Relaxed structures from a DFT study of F on Te's site in free-standing monolayer 2H-WTe2

They can include metastable forms and reference structures, such as a clean host or a free molecule. Learned potentials proposed many of the starting structures, and made any amorphous part.

A slab (FTe71W36, charge +2, net moment 1 μB), relaxed in r2SCAN+rVV10:
108
Lattice="21.2283 0 0 -10.6142 18.3843 0 0 0 20" pbc="T T F"
Te -0.002 2.04 8.061
Te 3.531 2.07 8.243
Te 17.695 2.069 8.24
Te -1.793 5.092 8.249
Te 1.792 5.09 8.249
Te -8.869 17.35 8.245
Te 8.868 17.351 8.242
Te 10.613 2.045 8.327
Te 7.073 2.051 8.31
Te 14.153 2.052 8.307
Te 5.314 5.108 8.301
Te 8.846 5.111 8.326
Te 12.38 5.11 8.326
Te 15.911 5.108 8.305
Te -3.544 8.165 8.305
Te -0.002 8.162 8.282
Te 3.541 8.165 8.308
Te 7.081 8.169 8.329
Te 10.613 8.168 8.336
Te 14.145 8.17 8.329
Te -5.316 11.229 8.325
Te -1.774 11.23 8.313
Te 1.773 11.23 8.311
Te 5.312 11.23 8.325
Te 8.844 11.23 8.326
Te 12.382 11.23 8.328
Te -7.086 14.294 8.3
Te -3.542 14.298 8.314
Te -0.002 14.297 8.315
Te 3.54 14.299 8.312
Te 7.085 14.294 8.302
Te 10.612 14.286 8.309
Te -5.316 17.363 8.29
Te -1.772 17.368 8.307
Te 1.77 17.366 8.308
Te 5.313 17.364 8.293
W 3.488 0.034 10.045
W 17.743 0.035 10.045
W -0.002 0.1 9.973
W -1.679 3.007 9.975
W 1.673 3.006 9.976
W 0.001 6.076 10.045
W 7.059 0.004 10.101
W 14.163 0.01 10.101
W 5.271 3.062 10.094
W 8.836 3.07 10.123
W 12.391 3.069 10.123
W 15.956 3.057 10.094
W 3.529 6.103 10.095
W 7.066 6.121 10.125
W 10.614 6.122 10.135
W 14.156 6.123 10.125
W 17.698 6.107 10.094
W -1.764 9.17 10.101
W 1.758 9.171 10.101
W 5.303 9.179 10.123
W 8.846 9.195 10.136
W 12.38 9.192 10.136
W 15.927 9.178 10.123
W 0.001 12.245 10.112
W -7.082 12.271 10.123
W -3.545 12.254 10.116
W 3.54 12.257 10.116
W 7.081 12.268 10.123
W 10.612 12.252 10.125
W -8.854 15.342 10.094
W -5.33 15.322 10.101
W -1.773 15.33 10.112
W 1.77 15.327 10.112
W 5.327 15.319 10.101
W 8.853 15.348 10.094
W -0.001 18.376 10.116
F -0.002 2.036 11.112
Te 3.425 2.054 11.847
Te 17.802 2.054 11.847
Te -1.728 5.008 11.838
Te 1.725 5.006 11.84
Te -8.91 17.449 11.84
Te 8.909 17.452 11.844
Te 7.041 2.043 11.904
Te 10.613 2.038 11.917
Te 14.185 2.044 11.906
Te 5.283 5.09 11.911
Te 8.835 5.102 11.933
Te 12.391 5.101 11.933
Te 15.942 5.09 11.908
Te -3.52 8.141 11.909
Te -0.002 8.108 11.882
Te 3.518 8.141 11.906
Te 7.068 8.164 11.93
Te 10.613 8.167 11.939
Te 14.158 8.165 11.93
Te -5.31 11.232 11.919
Te -1.77 11.217 11.907
Te 1.768 11.216 11.909
Te 5.306 11.233 11.919
Te 8.842 11.244 11.933
Te 12.384 11.244 11.931
Te -7.096 14.327 11.914
Te -3.552 14.309 11.906
Te -0.002 14.297 11.909
Te 3.549 14.31 11.908
Te 7.094 14.327 11.912
Te 10.612 14.322 11.903
Te -5.364 17.39 11.874
Te -1.787 17.37 11.913
Te 1.784 17.369 11.912
Te 5.361 17.391 11.871

A slab (FTe71W36, charge +1), relaxed in r2SCAN+rVV10:
108
Lattice="21.2283 0 0 -10.6142 18.3843 0 0 0 20" pbc="T T F"
Te 0 2.043 8.072
Te 10.615 2.049 8.325
Te 3.535 2.071 8.252
Te 7.074 2.052 8.307
Te 14.155 2.051 8.307
Te 17.695 2.071 8.253
Te -1.79 5.09 8.252
Te 1.791 5.09 8.252
Te 5.316 5.112 8.307
Te 8.848 5.111 8.324
Te 12.381 5.111 8.324
Te 15.913 5.112 8.307
Te -3.544 8.165 8.306
Te 0 8.163 8.292
Te 3.545 8.165 8.306
Te 7.081 8.172 8.324
Te 10.614 8.171 8.331
Te 14.148 8.171 8.323
Te -5.312 11.232 8.324
Te -1.771 11.232 8.309
Te 1.772 11.232 8.31
Te 5.312 11.233 8.324
Te 8.847 11.231 8.323
Te 12.382 11.231 8.323
Te -7.084 14.297 8.305
Te -3.542 14.299 8.31
Te 0.001 14.3 8.315
Te 3.543 14.299 8.31
Te 7.084 14.297 8.307
Te 10.614 14.29 8.307
Te -8.87 17.353 8.252
Te -5.313 17.367 8.292
Te -1.77 17.368 8.31
Te 1.771 17.368 8.311
Te 5.314 17.368 8.293
Te 8.871 17.353 8.252
W 3.488 0.03 10.049
W 17.742 0.03 10.05
W 0 0.106 9.982
W -1.677 3.012 9.982
W 1.678 3.011 9.982
W 0 6.07 10.049
W 7.062 0.01 10.101
W 10.614 0 10.114
W 14.167 0.011 10.102
W 5.279 3.063 10.096
W 8.834 3.068 10.12
W 12.396 3.067 10.12
W 15.949 3.063 10.096
W -3.522 6.105 10.095
W 3.523 6.106 10.095
W 7.074 6.127 10.121
W 10.614 6.126 10.129
W 14.155 6.128 10.121
W -1.77 9.175 10.1
W 1.771 9.175 10.1
W 5.304 9.181 10.119
W 8.844 9.194 10.129
W 12.386 9.193 10.128
W 15.925 9.18 10.118
W 0 12.249 10.109
W -3.537 12.257 10.113
W 3.539 12.257 10.114
W 7.085 12.265 10.119
W 10.614 12.259 10.121
W 14.144 12.266 10.118
W -8.857 15.345 10.095
W -5.323 15.328 10.1
W -1.776 15.325 10.109
W 1.777 15.325 10.11
W 5.323 15.328 10.101
W 8.858 15.346 10.096
F 0.001 2.044 11.121
Te 3.433 2.055 11.846
Te 17.796 2.055 11.846
Te -1.726 5.01 11.846
Te 1.727 5.01 11.845
Te -8.908 17.448 11.845
Te 8.909 17.449 11.846
Te 7.045 2.044 11.906
Te 10.615 2.043 11.913
Te 14.184 2.044 11.907
Te 5.288 5.096 11.905
Te 8.839 5.104 11.926
Te 12.39 5.104 11.925
Te 15.941 5.097 11.904
Te -3.523 8.144 11.905
Te 0 8.113 11.874
Te 3.523 8.144 11.906
Te 7.07 8.168 11.925
Te 10.615 8.172 11.928
Te 14.159 8.168 11.925
Te -5.307 11.235 11.911
Te -1.767 11.22 11.905
Te 1.767 11.22 11.905
Te 5.307 11.235 11.912
Te 8.845 11.243 11.926
Te 12.384 11.242 11.924
Te -7.092 14.325 11.905
Te -3.55 14.308 11.905
Te 0 14.299 11.904
Te 3.551 14.309 11.907
Te 7.093 14.326 11.905
Te 10.615 14.321 11.904
Te -5.358 17.392 11.874
Te -1.783 17.369 11.906
Te 1.784 17.369 11.906
Te 5.358 17.393 11.875

A slab (FTe71W36, net moment 1 μB), relaxed in r2SCAN+rVV10:
108
Lattice="21.2283 0 0 -10.6142 18.3843 0 0 0 20" pbc="T T F"
Te 17.61 2.025 8.11
Te -1.793 5.187 8.109
Te 14.119 2.042 8.233
Te -0.059 2.076 8.165
Te 3.536 2.053 8.231
Te 1.782 5.047 8.25
Te -3.554 8.2 8.233
Te -8.855 17.359 8.231
Te 8.903 17.381 8.25
Te 7.072 2.045 8.264
Te 10.602 2.043 8.279
Te 5.303 5.104 8.288
Te 8.836 5.11 8.277
Te 12.366 5.112 8.258
Te 15.908 5.114 8.256
Te 0.008 8.166 8.269
Te 3.539 8.151 8.278
Te 7.071 8.171 8.289
Te 10.605 8.177 8.293
Te 14.139 8.184 8.258
Te -5.314 11.245 8.28
Te -1.766 11.24 8.258
Te 1.776 11.23 8.274
Te 5.312 11.232 8.304
Te 8.843 11.239 8.29
Te 12.375 11.242 8.279
Te -7.08 14.301 8.265
Te -3.537 14.299 8.264
Te 0.005 14.296 8.281
Te 3.546 14.295 8.274
Te 7.094 14.308 8.279
Te 10.614 14.304 8.29
Te -5.304 17.361 8.264
Te -1.769 17.362 8.264
Te 1.766 17.357 8.258
Te 5.316 17.359 8.271
W 19.324 3.144 9.839
W 3.511 0.016 10.034
W 14.141 0.019 10.048
W 0.064 0.083 10.01
W 17.739 0.054 10.011
W 1.729 2.966 10.01
W 15.928 3.021 10.008
W -3.497 6.144 10.008
W -0.022 6.06 10.009
W 14.129 6.142 10.05
W -1.789 9.193 10.048
W 7.079 0.007 10.062
W 5.292 3.043 10.066
W 8.827 3.068 10.074
W 12.389 3.073 10.06
W 3.509 6.099 10.074
W 7.075 6.127 10.085
W 10.609 6.119 10.077
W 1.78 9.184 10.07
W 5.297 9.171 10.09
W 8.833 9.199 10.09
W 12.389 9.201 10.078
W 15.917 9.183 10.061
W 0.001 12.241 10.07
W -3.527 12.261 10.067
W 3.529 12.262 10.083
W 7.09 12.275 10.09
W 10.615 12.257 10.087
W 14.14 12.27 10.075
W -8.834 15.344 10.067
W -5.311 15.315 10.063
W -1.777 15.325 10.067
W 1.783 15.327 10.07
W 5.319 15.315 10.071
W 8.855 15.361 10.076
W 0.002 18.372 10.066
F 0.356 1.838 11.228
Te 14.176 2.053 11.848
Te 17.771 2.077 11.794
Te -1.757 5.022 11.794
Te 1.705 4.998 11.822
Te 15.945 5.093 11.788
Te -3.534 8.145 11.848
Te -0.014 8.116 11.817
Te -5.328 17.376 11.841
Te 5.347 17.404 11.817
Te 8.907 17.473 11.824
Te 3.494 2.029 11.851
Te 7.063 2.037 11.871
Te 10.618 2.042 11.855
Te 5.288 5.088 11.866
Te 8.842 5.101 11.882
Te 12.391 5.105 11.868
Te 3.517 8.138 11.881
Te 7.069 8.165 11.891
Te 10.616 8.169 11.872
Te 14.158 8.164 11.869
Te -5.305 11.232 11.856
Te -1.769 11.219 11.865
Te 1.763 11.221 11.877
Te 5.305 11.236 11.874
Te 8.846 11.244 11.891
Te 12.386 11.24 11.883
Te -7.077 14.313 11.872
Te -3.54 14.301 11.867
Te 0.002 14.298 11.858
Te 3.546 14.311 11.877
Te 7.093 14.333 11.882
Te 10.62 14.325 11.867
Te -8.855 17.408 11.852
Te -1.772 17.364 11.867
Te 1.783 17.371 11.865

A slab (FTe71W36, net moment 1 μB), relaxed in r2SCAN+rVV10:
108
Lattice="21.2283 0 0 -10.6142 18.3843 0 0 0 20" pbc="T T F"
Te 0.006 2.042 7.999
Te 3.517 2.082 8.336
Te 17.716 2.085 8.338
Te -1.792 5.067 8.337
Te 1.792 5.068 8.334
Te 5.319 5.113 8.346
Te 15.911 5.115 8.345
Te 0.001 8.164 8.326
Te 10.616 14.288 8.346
Te -8.889 17.364 8.337
Te -5.312 17.367 8.326
Te 5.315 17.368 8.326
Te 8.892 17.365 8.335
Te 7.074 2.049 8.368
Te 10.615 2.05 8.373
Te 14.157 2.05 8.366
Te 8.847 5.11 8.394
Te 12.383 5.11 8.394
Te -3.541 8.166 8.367
Te 3.542 8.164 8.369
Te 7.08 8.171 8.394
Te 10.615 8.172 8.385
Te 14.15 8.172 8.394
Te -5.311 11.232 8.374
Te -1.77 11.231 8.375
Te 1.773 11.231 8.375
Te 5.314 11.232 8.374
Te 8.848 11.233 8.394
Te 12.383 11.233 8.394
Te -7.081 14.3 8.368
Te -3.542 14.3 8.375
Te 0.001 14.3 8.359
Te 3.545 14.3 8.375
Te 7.085 14.301 8.369
Te -1.771 17.368 8.375
Te 1.774 17.369 8.375
W 0.001 0.245 10.026
W -1.549 2.94 10.021
W 1.559 2.945 10.024
W 3.519 0.013 10.1
W 17.714 0.013 10.099
W 15.929 3.095 10.15
W 0.002 6.104 10.099
W 17.668 6.108 10.15
W 7.045 0 10.156
W 10.615 0.014 10.171
W 14.187 0.002 10.156
W 5.299 3.093 10.151
W 8.844 3.055 10.178
W 12.388 3.054 10.178
W 3.558 6.103 10.151
W 7.058 6.118 10.182
W 10.615 6.14 10.191
W 14.172 6.119 10.182
W -5.296 9.195 10.179
W -1.751 9.164 10.156
W 1.752 9.165 10.156
W 5.299 9.195 10.179
W 8.855 9.188 10.191
W 12.375 9.188 10.191
W -7.068 12.264 10.179
W -3.548 12.251 10.171
W 0.002 12.264 10.165
W 3.55 12.251 10.171
W 7.071 12.264 10.179
W 10.615 12.28 10.182
W -1.762 15.318 10.165
W 1.765 15.317 10.165
W 8.878 15.317 10.151
W 12.355 15.314 10.151
W -5.321 15.35 10.156
W 5.324 15.351 10.156
F 0.017 2.029 11.427
Te 3.41 2.061 11.87
Te 17.823 2.063 11.868
Te -1.718 4.985 11.869
Te 1.719 4.987 11.872
Te 0.001 8.108 11.947
Te -5.359 17.395 11.948
Te 5.363 17.396 11.947
Te -8.923 17.466 11.87
Te 8.926 17.469 11.872
Te 7.042 2.039 11.958
Te 10.616 2.041 11.981
Te 14.189 2.04 11.959
Te 5.287 5.095 11.982
Te 8.838 5.101 11.977
Te 12.393 5.101 11.976
Te 15.942 5.096 11.982
Te -3.516 8.143 11.959
Te 3.518 8.142 11.957
Te 7.067 8.167 11.977
Te 10.615 8.172 12.001
Te 14.164 8.168 11.977
Te -5.304 11.237 11.981
Te -1.764 11.218 11.953
Te 1.767 11.218 11.954
Te 5.306 11.237 11.981
Te 8.845 11.247 11.977
Te 12.386 11.247 11.977
Te -7.089 14.332 11.959
Te -3.55 14.311 11.954
Te 0.002 14.3 11.971
Te 3.553 14.312 11.954
Te 7.092 14.334 11.957
Te 10.616 14.324 11.982
Te -1.784 17.37 11.954
Te 1.788 17.37 11.953

A slab (FTe71W36, net moment 1 μB), relaxed in r2SCAN+rVV10:
108
Lattice="21.2283 0 0 -10.6142 18.3843 0 0 0 20" pbc="T T F"
Te 0 2.041 8.001
Te 3.516 2.085 8.337
Te 17.715 2.084 8.34
Te -1.791 5.066 8.336
Te 1.794 5.066 8.336
Te 5.319 5.114 8.343
Te 15.912 5.113 8.345
Te 0.002 8.162 8.323
Te 10.615 14.289 8.345
Te -8.89 17.365 8.336
Te -5.313 17.369 8.324
Te 5.316 17.368 8.326
Te 8.892 17.365 8.339
Te 14.157 2.049 8.368
Te 7.074 2.05 8.365
Te 10.616 2.051 8.371
Te 8.848 5.11 8.392
Te 12.384 5.11 8.393
Te -3.54 8.164 8.367
Te 3.543 8.165 8.366
Te 7.08 8.172 8.392
Te 10.616 8.172 8.381
Te 14.151 8.171 8.392
Te -5.312 11.232 8.37
Te -1.77 11.23 8.372
Te 1.773 11.23 8.373
Te 5.314 11.233 8.37
Te 8.848 11.235 8.393
Te 12.382 11.234 8.392
Te -7.083 14.301 8.367
Te -3.543 14.3 8.372
Te 0.002 14.3 8.355
Te 3.546 14.3 8.374
Te 7.084 14.301 8.368
Te -1.771 17.369 8.373
Te 1.774 17.369 8.375
W 0.003 0.246 10.027
W -1.552 2.943 10.027
W 1.554 2.941 10.023
W 3.518 0.013 10.1
W 17.712 0.012 10.102
W 5.301 3.096 10.149
W 0.001 6.104 10.099
W 3.562 6.106 10.149
W 7.043 0.001 10.154
W 10.615 0.015 10.169
W 14.188 0 10.156
W 8.844 3.054 10.176
W 12.386 3.054 10.178
W 15.93 3.095 10.152
W 7.057 6.118 10.179
W 10.616 6.141 10.189
W 14.175 6.117 10.181
W 17.67 6.105 10.151
W -5.296 9.196 10.176
W -1.749 9.164 10.153
W 1.752 9.164 10.153
W 5.298 9.196 10.176
W 8.857 9.188 10.189
W 12.374 9.188 10.189
W 3.551 12.25 10.168
W -7.067 12.264 10.176
W -3.549 12.25 10.167
W 0.001 12.265 10.162
W 7.069 12.264 10.177
W 10.616 12.282 10.18
W -1.761 15.317 10.162
W 1.763 15.317 10.163
W 8.877 15.315 10.152
W 12.353 15.316 10.151
W -5.321 15.352 10.154
W 5.324 15.351 10.156
F -0.006 2.035 11.43
Te 3.41 2.062 11.869
Te 17.821 2.062 11.871
Te -1.717 4.987 11.872
Te 1.721 4.986 11.87
Te 0.002 8.109 11.946
Te -1.765 11.218 11.949
Te 1.766 11.218 11.95
Te -3.55 14.311 11.95
Te -5.359 17.396 11.946
Te -1.785 17.369 11.95
Te 5.362 17.395 11.95
Te -8.922 17.467 11.872
Te 8.926 17.467 11.872
Te 7.042 2.04 11.957
Te 10.615 2.042 11.98
Te 14.188 2.039 11.959
Te 5.288 5.096 11.981
Te 8.838 5.101 11.974
Te 12.393 5.101 11.975
Te 15.943 5.096 11.983
Te -3.515 8.144 11.956
Te 3.518 8.143 11.956
Te 7.067 8.168 11.974
Te 10.615 8.172 11.999
Te 14.164 8.168 11.974
Te -5.304 11.237 11.979
Te 5.306 11.236 11.98
Te 8.845 11.247 11.974
Te 12.386 11.247 11.974
Te -7.089 14.332 11.956
Te 0.001 14.299 11.969
Te 3.552 14.31 11.951
Te 7.091 14.332 11.958
Te 10.616 14.324 11.983
Te 1.786 17.369 11.951

A slab (FTe71W36, net moment 1 μB), relaxed in r2SCAN+rVV10:
108
Lattice="21.2283 0 0 -10.6142 18.3843 0 0 0 20" pbc="T T F"
Te 17.609 2.026 8.109
Te -1.794 5.187 8.109
Te 14.119 2.043 8.232
Te -0.059 2.078 8.16
Te 3.536 2.055 8.227
Te -3.554 8.2 8.232
Te -8.856 17.359 8.227
Te 8.903 17.382 8.25
Te 7.072 2.047 8.261
Te 10.602 2.045 8.274
Te 1.782 5.048 8.251
Te 5.303 5.107 8.285
Te 8.835 5.112 8.278
Te 12.364 5.113 8.257
Te 15.907 5.116 8.252
Te 0.008 8.167 8.267
Te 3.538 8.152 8.28
Te 7.07 8.173 8.291
Te 10.603 8.178 8.291
Te 14.138 8.185 8.257
Te -5.314 11.245 8.274
Te -1.765 11.24 8.257
Te 1.777 11.231 8.274
Te 5.311 11.233 8.304
Te 8.841 11.24 8.29
Te 12.374 11.242 8.278
Te -7.081 14.301 8.26
Te -3.537 14.299 8.26
Te 0.005 14.296 8.276
Te 3.546 14.295 8.274
Te 7.093 14.309 8.28
Te 10.613 14.303 8.285
Te -5.305 17.362 8.258
Te -1.768 17.363 8.26
Te 1.767 17.358 8.257
Te 5.315 17.359 8.267
W 19.325 3.143 9.837
W 3.512 0.016 10.029
W 14.143 0.018 10.046
W 0.066 0.086 10.006
W 17.736 0.054 10.009
W 1.728 2.964 10.007
W 15.927 3.024 10.006
W -3.5 6.144 10.007
W -0.023 6.063 10.009
W 14.129 6.142 10.048
W -1.788 9.192 10.046
W 7.078 0.006 10.057
W 5.292 3.046 10.063
W 8.828 3.067 10.071
W 12.387 3.073 10.058
W 3.51 6.099 10.075
W 7.073 6.128 10.085
W 10.609 6.122 10.076
W 1.777 9.185 10.07
W 5.296 9.174 10.091
W 8.834 9.2 10.091
W 12.387 9.201 10.076
W 15.916 9.186 10.058
W 0.001 12.244 10.068
W -3.529 12.261 10.062
W 3.529 12.262 10.083
W 7.088 12.276 10.091
W 10.613 12.26 10.085
W 14.142 12.27 10.071
W -8.836 15.343 10.062
W -5.312 15.317 10.057
W -1.776 15.325 10.062
W 1.781 15.327 10.068
W 5.318 15.318 10.07
W 8.857 15.36 10.074
W 0.001 18.376 10.062
F 0.356 1.837 11.227
Te 3.495 2.029 11.847
Te 14.175 2.054 11.845
Te 17.77 2.078 11.791
Te -1.759 5.022 11.792
Te 1.704 4.997 11.82
Te 15.943 5.095 11.789
Te -3.536 8.147 11.845
Te -0.016 8.117 11.818
Te -8.855 17.408 11.847
Te -5.328 17.376 11.836
Te 5.347 17.405 11.818
Te 8.908 17.475 11.819
Te 7.063 2.037 11.867
Te 10.617 2.043 11.854
Te 5.288 5.088 11.867
Te 8.842 5.102 11.879
Te 12.391 5.106 11.866
Te 3.515 8.139 11.881
Te 7.068 8.166 11.891
Te 10.616 8.171 11.873
Te 14.157 8.166 11.866
Te -5.305 11.234 11.854
Te -1.77 11.22 11.861
Te 1.762 11.223 11.876
Te 5.304 11.237 11.876
Te 8.846 11.245 11.891
Te 12.387 11.241 11.879
Te -7.077 14.314 11.866
Te -3.541 14.302 11.861
Te 0 14.299 11.856
Te 3.545 14.312 11.876
Te 7.093 14.336 11.88
Te 10.621 14.326 11.867
Te -1.773 17.365 11.861
Te 1.782 17.373 11.861

A slab (FTe71W36, charge +1), relaxed in HSE06:
108
Lattice="21.1208 0 0 -10.5604 18.2912 0 0 0 20" pbc="T T F"
Te 0 2.032 8.082
Te 7.039 2.039 8.302
Te 10.561 2.038 8.32
Te 14.082 2.039 8.302
Te 3.516 2.058 8.252
Te 17.605 2.058 8.252
Te -1.78 5.064 8.252
Te 1.781 5.064 8.253
Te 5.289 5.086 8.302
Te 8.804 5.084 8.318
Te 12.318 5.084 8.319
Te 15.832 5.086 8.303
Te -3.526 8.124 8.304
Te 0 8.122 8.292
Te 3.526 8.124 8.302
Te 7.045 8.13 8.319
Te 10.561 8.129 8.327
Te 14.077 8.13 8.319
Te -5.285 11.175 8.321
Te -1.762 11.174 8.307
Te 1.763 11.174 8.307
Te 5.285 11.175 8.32
Te 8.803 11.174 8.318
Te 12.32 11.174 8.319
Te -7.047 14.223 8.303
Te -3.524 14.225 8.307
Te 0 14.226 8.312
Te 3.524 14.225 8.306
Te 7.048 14.223 8.302
Te 10.561 14.216 8.302
Te -8.825 17.265 8.252
Te -5.286 17.278 8.291
Te -1.761 17.278 8.306
Te 1.761 17.278 8.306
Te 5.286 17.278 8.29
Te 8.825 17.265 8.251
W 3.472 0.028 10.049
W 17.649 0.027 10.048
W 0 0.099 9.985
W -1.675 2.999 9.984
W 1.675 2.998 9.985
W 0 6.04 10.049
W 7.029 0.009 10.095
W 10.56 -0.001 10.107
W 14.093 0.009 10.095
W 5.254 3.047 10.089
W 15.866 3.047 10.089
W 8.789 3.052 10.112
W 12.333 3.051 10.112
W -3.506 6.074 10.09
W 3.507 6.075 10.089
W 7.04 6.095 10.113
W 10.56 6.094 10.122
W 14.083 6.096 10.114
W -1.761 9.13 10.096
W 1.762 9.129 10.096
W 5.277 9.133 10.112
W 8.799 9.147 10.122
W 12.324 9.146 10.122
W 15.843 9.133 10.113
W -3.519 12.194 10.108
W 0 12.185 10.104
W 3.52 12.194 10.108
W 7.05 12.202 10.112
W 10.56 12.196 10.114
W 14.072 12.203 10.113
W -5.294 15.249 10.096
W -1.767 15.247 10.104
W 1.768 15.246 10.104
W 5.294 15.248 10.095
W -8.812 15.266 10.089
W 8.813 15.266 10.088
F 0 2.03 11.117
Te 3.425 2.044 11.842
Te 17.696 2.043 11.841
Te -1.722 4.992 11.842
Te 1.724 4.992 11.842
Te -8.859 17.353 11.841
Te 8.858 17.352 11.841
Te 7.012 2.033 11.896
Te 10.56 2.032 11.903
Te 14.109 2.033 11.897
Te 5.264 5.071 11.895
Te 8.795 5.077 11.916
Te 12.327 5.077 11.915
Te 15.857 5.07 11.895
Te -3.506 8.103 11.898
Te 0 8.075 11.869
Te 3.507 8.103 11.897
Te 7.035 8.125 11.915
Te 10.561 8.129 11.918
Te 14.087 8.125 11.917
Te -5.28 11.178 11.904
Te -1.758 11.163 11.899
Te 1.759 11.163 11.898
Te 5.281 11.178 11.903
Te 8.801 11.185 11.916
Te 12.32 11.185 11.916
Te -3.531 14.235 11.899
Te 0 14.226 11.896
Te 3.532 14.234 11.898
Te 10.561 14.246 11.895
Te -7.055 14.251 11.898
Te 7.056 14.251 11.896
Te -5.326 17.302 11.868
Te -1.773 17.28 11.899
Te 1.773 17.28 11.898
Te 5.326 17.301 11.868

A slab (FTe71W36, net moment 1 μB), relaxed in HSE06:
108
Lattice="21.1208 0 0 -10.5604 18.2912 0 0 0 20" pbc="T T F"
Te 0.06 1.998 8.044
Te 7.044 2.036 8.334
Te 10.554 2.039 8.338
Te 14.063 2.043 8.313
Te 3.531 2.055 8.29
Te 17.612 2.102 8.335
Te -1.813 5.037 8.335
Te 1.77 5.046 8.29
Te 5.284 5.082 8.321
Te 15.799 5.105 8.304
Te -3.537 8.14 8.314
Te -0.009 8.117 8.299
Te 3.515 8.116 8.345
Te 10.551 8.136 8.348
Te -5.289 11.181 8.338
Te -1.764 11.171 8.347
Te 1.761 11.174 8.338
Te 5.282 11.178 8.341
Te -7.041 14.223 8.333
Te -3.52 14.226 8.337
Te 0.001 14.227 8.328
Te 3.525 14.229 8.338
Te 7.051 14.239 8.345
Te 10.562 14.224 8.321
Te -8.814 17.256 8.29
Te -5.276 17.273 8.306
Te -1.759 17.276 8.337
Te 1.765 17.283 8.347
Te 5.287 17.29 8.299
Te 8.836 17.285 8.289
Te 8.793 5.086 8.354
Te 12.302 5.087 8.358
Te 7.037 8.132 8.356
Te 14.067 8.143 8.358
Te 8.797 11.181 8.356
Te 12.313 11.183 8.354
W 0.031 0.134 10.013
W -1.524 2.913 9.992
W 1.66 2.956 10.014
W 3.501 0.012 10.075
W 7.024 0 10.122
W 10.554 0.013 10.134
W 14.112 0.02 10.12
W 17.629 0.01 10.073
W 8.794 3.045 10.141
W 12.317 3.035 10.139
W 5.271 3.058 10.119
W 15.785 3.103 10.109
W 0.006 6.069 10.073
W 3.511 6.051 10.118
W 7.019 6.091 10.144
W 14.077 6.1 10.14
W 17.526 6.119 10.109
W -1.761 9.109 10.12
W 1.735 9.125 10.121
W 5.271 9.148 10.142
W -5.269 9.157 10.139
W -7.04 12.202 10.141
W -3.534 12.194 10.134
W 0.004 12.2 10.13
W 3.526 12.192 10.135
W 7.035 12.202 10.142
W 10.556 12.217 10.144
W -1.755 15.241 10.13
W 1.757 15.238 10.13
W 12.309 15.247 10.118
W -5.288 15.258 10.122
W 5.286 15.276 10.121
W 8.836 15.275 10.118
W 10.544 6.112 10.151
W 8.8 9.147 10.152
W 12.301 9.153 10.151
F 0.173 1.933 11.294
Te 17.703 2.079 11.814
Te -1.748 4.97 11.814
Te 3.441 2.037 11.86
Te 7.017 2.028 11.923
Te 10.556 2.033 11.94
Te 14.097 2.036 11.935
Te 1.704 4.973 11.859
Te 5.257 5.067 11.937
Te 8.785 5.078 11.939
Te 12.313 5.079 11.931
Te 15.828 5.089 11.941
Te -3.514 8.114 11.935
Te -0.01 8.069 11.909
Te 3.494 8.096 11.911
Te 7.026 8.128 11.939
Te 14.079 8.138 11.931
Te -5.282 11.182 11.94
Te -1.76 11.158 11.909
Te 1.755 11.163 11.92
Te 5.275 11.182 11.94
Te 8.795 11.192 11.939
Te 12.316 11.193 11.939
Te -7.047 14.25 11.923
Te -3.527 14.235 11.921
Te 0.001 14.226 11.932
Te 3.532 14.24 11.92
Te 7.057 14.267 11.911
Te 10.562 14.255 11.937
Te -8.844 17.342 11.86
Te -5.317 17.297 11.906
Te -1.77 17.278 11.921
Te 1.778 17.286 11.909
Te 5.328 17.315 11.908
Te 8.866 17.378 11.859
Te 10.552 8.135 11.956
